Relaxed crystal structures

Pb24O23Te (Amm2), relaxed in HSE06+D3:
{"group": "Amm2", "cell": {"a": 12.623, "b": 15.103, "c": 10.264}, "sites": [["Pb", "2a", 0, 0, 0], ["Pb", "2a", 0, 0, 0.442], ["Pb", "4c", 0.2676, 0, 0.4765], ["Pb", "4c", 0.3384, 0, 0.0024], ["Pb", "4d", 0, 0.2476, 0.4855], ["Pb", "4e", 0.5, 0.1206, 0.2787], ["Pb", "4e", 0.5, 0.1304, 0.7762], ["Pb", "8f", 0.1635, 0.1406, 0.2344], ["Pb", "8f", 0.169, 0.121, 0.7731], ["Pb", "8f", 0.3282, 0.2419, 0.4933], ["O", "2b", 0.5, 0, 0.892], ["O", "4c", 0.1439, 0, 0.3136], ["O", "4c", 0.1708, 0, 0.9028], ["O", "4d", 0, 0.1223, 0.8714], ["O", "4d", 0, 0.1371, 0.3395], ["O", "4e", 0.5, 0.2388, 0.3996], ["O", "8f", 0.1664, 0.2475, 0.8873], ["O", "8f", 0.3157, 0.1205, 0.356], ["O", "8f", 0.3348, 0.128, 0.8817], ["Te", "2b", 0.5, 0, 0.51]]}

Pb23ZnO24 (Amm2), relaxed in HSE06+D3:
{"group": "Amm2", "cell": {"a": 11.795, "b": 15.872, "c": 9.742}, "sites": [["Pb", "2a", 0, 0, 0], ["Pb", "4c", 0.33, 0, 0.4993], ["Pb", "4c", 0.3335, 0, 0.9961], ["Pb", "4d", 0, 0.2477, 0.4978], ["Pb", "4e", 0.5, 0.1238, 0.259], ["Pb", "4e", 0.5, 0.1249, 0.7544], ["Pb", "8f", 0.1646, 0.1245, 0.7561], ["Pb", "8f", 0.1687, 0.1263, 0.256], ["Pb", "8f", 0.3336, 0.2487, 0.9973], ["Zn", "2a", 0, 0, 0.4127], ["O", "2b", 0.5, 0, 0.381], ["O", "2b", 0.5, 0, 0.8741], ["O", "4c", 0.1653, 0, 0.3738], ["O", "4c", 0.1653, 0, 0.8769], ["O", "4d", 0, 0.1234, 0.3754], ["O", "4d", 0, 0.1252, 0.8812], ["O", "4e", 0.5, 0.2495, 0.8752], ["O", "8f", 0.1665, 0.2495, 0.876], ["O", "8f", 0.3333, 0.1253, 0.3802], ["O", "8f", 0.3327, 0.1245, 0.8754]]}

Pb23GeO24 (Amm2), relaxed in HSE06+D3:
{"group": "Amm2", "cell": {"a": 12.21, "b": 15.178, "c": 9.761}, "sites": [["Pb", "2a", 0, 0, 0], ["Pb", "4c", 0.332, 0, 0.4963], ["Pb", "4c", 0.3328, 0, 0.006], ["Pb", "4d", 0, 0.2457, 0.5012], ["Pb", "4e", 0.5, 0.1237, 0.7401], ["Pb", "4e", 0.5, 0.1274, 0.2435], ["Pb", "8f", 0.1619, 0.1245, 0.246], ["Pb", "8f", 0.1667, 0.1208, 0.741], ["Pb", "8f", 0.3305, 0.25, 0.0026], ["Ge", "2a", 0, 0, 0.5246], ["O", "2b", 0.5, 0, 0.1205], ["O", "2b", 0.5, 0, 0.6104], ["O", "4c", 0.1619, 0, 0.6027], ["O", "4c", 0.1658, 0, 0.1168], ["O", "4d", 0, 0.1102, 0.6256], ["O", "4d", 0, 0.1262, 0.1251], ["O", "4e", 0.5, 0.2486, 0.6109], ["O", "8f", 0.1617, 0.2461, 0.6185], ["O", "8f", 0.3322, 0.1233, 0.6284], ["O", "8f", 0.3316, 0.1266, 0.1322]]}

CaPb23O24 (Amm2), relaxed in HSE06+D3:
{"group": "Amm2", "cell": {"a": 11.818, "b": 15.933, "c": 9.704}, "sites": [["Ca", "2a", 0, 0, 0], ["Pb", "2a", 0, 0, 0.4743], ["Pb", "4c", 0.3331, 0, 0.4766], ["Pb", "4c", 0.3357, 0, 0.9765], ["Pb", "4d", 0, 0.2487, 0.4761], ["Pb", "4e", 0.5, 0.1241, 0.7196], ["Pb", "4e", 0.5, 0.1268, 0.217], ["Pb", "8f", 0.1665, 0.1246, 0.7177], ["Pb", "8f", 0.1672, 0.1251, 0.2142], ["Pb", "8f", 0.3336, 0.2481, 0.476], ["O", "2b", 0.5, 0, 0.1035], ["O", "2b", 0.5, 0, 0.5981], ["O", "4c", 0.1654, 0, 0.5971], ["O", "4c", 0.1723, 0, 0.0955], ["O", "4d", 0, 0.1239, 0.5961], ["O", "4d", 0, 0.1284, 0.0935], ["O", "4e", 0.5, 0.247, 0.5973], ["O", "8f", 0.1676, 0.2475, 0.5987], ["O", "8f", 0.332, 0.1235, 0.599], ["O", "8f", 0.3351, 0.1273, 0.0929]]}

Pb23HgO24 (Amm2), relaxed in r2SCAN+rVV10:
{"group": "Amm2", "cell": {"a": 11.538, "b": 16.554, "c": 9.932}, "sites": [["Pb", "2a", 0, 0, 0], ["Pb", "4c", 0.3337, 0, 0.0068], ["Pb", "4c", 0.3343, 0, 0.5095], ["Pb", "4d", 0, 0.2479, 0.9996], ["Pb", "4e", 0.5, 0.1242, 0.2457], ["Pb", "4e", 0.5, 0.1273, 0.7424], ["Pb", "8f", 0.1636, 0.1236, 0.242], ["Pb", "8f", 0.1691, 0.1274, 0.7416], ["Pb", "8f", 0.3335, 0.2474, 0.0054], ["Hg", "2a", 0, 0, 0.5438], ["O", "2b", 0.5, 0, 0.1336], ["O", "2b", 0.5, 0, 0.6359], ["O", "4c", 0.1647, 0, 0.1293], ["O", "4c", 0.1842, 0, 0.6506], ["O", "4d", 0, 0.1239, 0.1107], ["O", "4d", 0, 0.1238, 0.608], ["O", "4e", 0.5, 0.2469, 0.1321], ["O", "8f", 0.1642, 0.2482, 0.1287], ["O", "8f", 0.3318, 0.1239, 0.1203], ["O", "8f", 0.3349, 0.1291, 0.6151]]}

Pb24O23S (Amm2), relaxed in HSE06+D3:
{"group": "Amm2", "cell": {"a": 12.682, "b": 15.015, "c": 9.866}, "sites": [["Pb", "2a", 0, 0, 0], ["Pb", "2a", 0, 0, 0.4703], ["Pb", "4c", 0.2906, 0, 0.4943], ["Pb", "4c", 0.3364, 0, 0.9947], ["Pb", "4d", 0, 0.2487, 0.4941], ["Pb", "4e", 0.5, 0.1231, 0.2699], ["Pb", "4e", 0.5, 0.1269, 0.7578], ["Pb", "8f", 0.1643, 0.1344, 0.2435], ["Pb", "8f", 0.1651, 0.1235, 0.7631], ["Pb", "8f", 0.3309, 0.248, 0.4937], ["O", "2b", 0.5, 0, 0.8842], ["O", "4c", 0.1517, 0, 0.3484], ["O", "4c", 0.1676, 0, 0.8945], ["O", "4d", 0, 0.1236, 0.8693], ["O", "4d", 0, 0.1323, 0.3522], ["O", "4e", 0.5, 0.2454, 0.3911], ["O", "8f", 0.1661, 0.2476, 0.8905], ["O", "8f", 0.3217, 0.1232, 0.3619], ["O", "8f", 0.3339, 0.1258, 0.8658], ["S", "2b", 0.5, 0, 0.4655]]}

Pb24O23Se (Amm2), relaxed in HSE06+D3:
{"group": "Amm2", "cell": {"a": 12.689, "b": 15.03, "c": 9.988}, "sites": [["Pb", "2a", 0, 0, 0], ["Pb", "2a", 0, 0, 0.4598], ["Pb", "4c", 0.2809, 0, 0.4882], ["Pb", "4c", 0.3372, 0, 0.9961], ["Pb", "4d", 0, 0.2481, 0.4912], ["Pb", "4e", 0.5, 0.1217, 0.2741], ["Pb", "4e", 0.5, 0.1282, 0.7628], ["Pb", "8f", 0.1639, 0.1369, 0.2395], ["Pb", "8f", 0.1659, 0.1228, 0.7662], ["Pb", "8f", 0.3301, 0.2461, 0.4931], ["O", "2b", 0.5, 0, 0.8857], ["O", "4c", 0.1483, 0, 0.3351], ["O", "4c", 0.1684, 0, 0.897], ["O", "4d", 0, 0.1233, 0.8701], ["O", "4d", 0, 0.1342, 0.3469], ["O", "4e", 0.5, 0.2429, 0.3941], ["O", "8f", 0.1662, 0.2477, 0.8897], ["O", "8f", 0.3193, 0.1221, 0.3596], ["O", "8f", 0.334, 0.1265, 0.8697], ["Se", "2b", 0.5, 0, 0.4863]]}

Pb23SnO24 (Amm2), relaxed in HSE06+D3:
{"group": "Amm2", "cell": {"a": 11.798, "b": 15.806, "c": 9.778}, "sites": [["Pb", "2a", 0, 0, 0], ["Pb", "4c", 0.3313, 0, 0.4984], ["Pb", "4c", 0.3339, 0, 0.0016], ["Pb", "4d", 0, 0.2489, 0.4999], ["Pb", "4e", 0.5, 0.1236, 0.7401], ["Pb", "4e", 0.5, 0.1261, 0.2414], ["Pb", "8f", 0.1646, 0.124, 0.2427], ["Pb", "8f", 0.1662, 0.1247, 0.7414], ["Pb", "8f", 0.3323, 0.2498, 0.5011], ["Sn", "2a", 0, 0, 0.5122], ["O", "2b", 0.5, 0, 0.1238], ["O", "2b", 0.5, 0, 0.6165], ["O", "4c", 0.161, 0, 0.6185], ["O", "4c", 0.167, 0, 0.1213], ["O", "4d", 0, 0.1208, 0.6176], ["O", "4d", 0, 0.1252, 0.1188], ["O", "4e", 0.5, 0.2482, 0.6209], ["O", "8f", 0.1649, 0.2487, 0.6221], ["O", "8f", 0.3318, 0.1235, 0.6208], ["O", "8f", 0.3336, 0.1257, 0.1204]]}

Pb23CdO24 (Amm2), relaxed in HSE06+D3:
{"group": "Amm2", "cell": {"a": 11.734, "b": 16.05, "c": 9.709}, "sites": [["Pb", "2a", 0, 0, 0], ["Pb", "4c", 0.3333, 0, 0.0039], ["Pb", "4c", 0.3348, 0, 0.5016], ["Pb", "4d", 0, 0.2494, 0.0019], ["Pb", "4e", 0.5, 0.1242, 0.2465], ["Pb", "4e", 0.5, 0.1261, 0.7423], ["Pb", "8f", 0.1651, 0.124, 0.2446], ["Pb", "8f", 0.1693, 0.1266, 0.7423], ["Pb", "8f", 0.3339, 0.2475, 0.0026], ["Cd", "2a", 0, 0, 0.5476], ["O", "2b", 0.5, 0, 0.1269], ["O", "2b", 0.5, 0, 0.6277], ["O", "4c", 0.1649, 0, 0.125], ["O", "4c", 0.1739, 0, 0.628], ["O", "4d", 0, 0.1245, 0.1188], ["O", "4d", 0, 0.1284, 0.622], ["O", "4e", 0.5, 0.2472, 0.1262], ["O", "8f", 0.1674, 0.248, 0.126], ["O", "8f", 0.3321, 0.1235, 0.1244], ["O", "8f", 0.3352, 0.1272, 0.617]]}

Pb23MgO24 (Amm2), relaxed in HSE06+D3:
{"group": "Amm2", "cell": {"a": 11.801, "b": 15.861, "c": 9.737}, "sites": [["Pb", "2a", 0, 0, 0], ["Pb", "4c", 0.3298, 0, 0.4978], ["Pb", "4c", 0.3335, 0, 0.996], ["Pb", "4d", 0, 0.2472, 0.4969], ["Pb", "4e", 0.5, 0.1241, 0.2579], ["Pb", "4e", 0.5, 0.1248, 0.7538], ["Pb", "8f", 0.1646, 0.1244, 0.756], ["Pb", "8f", 0.1686, 0.1263, 0.2556], ["Pb", "8f", 0.3336, 0.2487, 0.9968], ["Mg", "2a", 0, 0, 0.4119], ["O", "2b", 0.5, 0, 0.379], ["O", "2b", 0.5, 0, 0.874], ["O", "4c", 0.1651, 0, 0.374], ["O", "4c", 0.1652, 0, 0.8772], ["O", "4d", 0, 0.1231, 0.3754], ["O", "4d", 0, 0.125, 0.8809], ["O", "4e", 0.5, 0.2492, 0.8751], ["O", "8f", 0.1666, 0.2494, 0.8752], ["O", "8f", 0.3324, 0.1244, 0.8747], ["O", "8f", 0.3334, 0.1256, 0.3791]]}
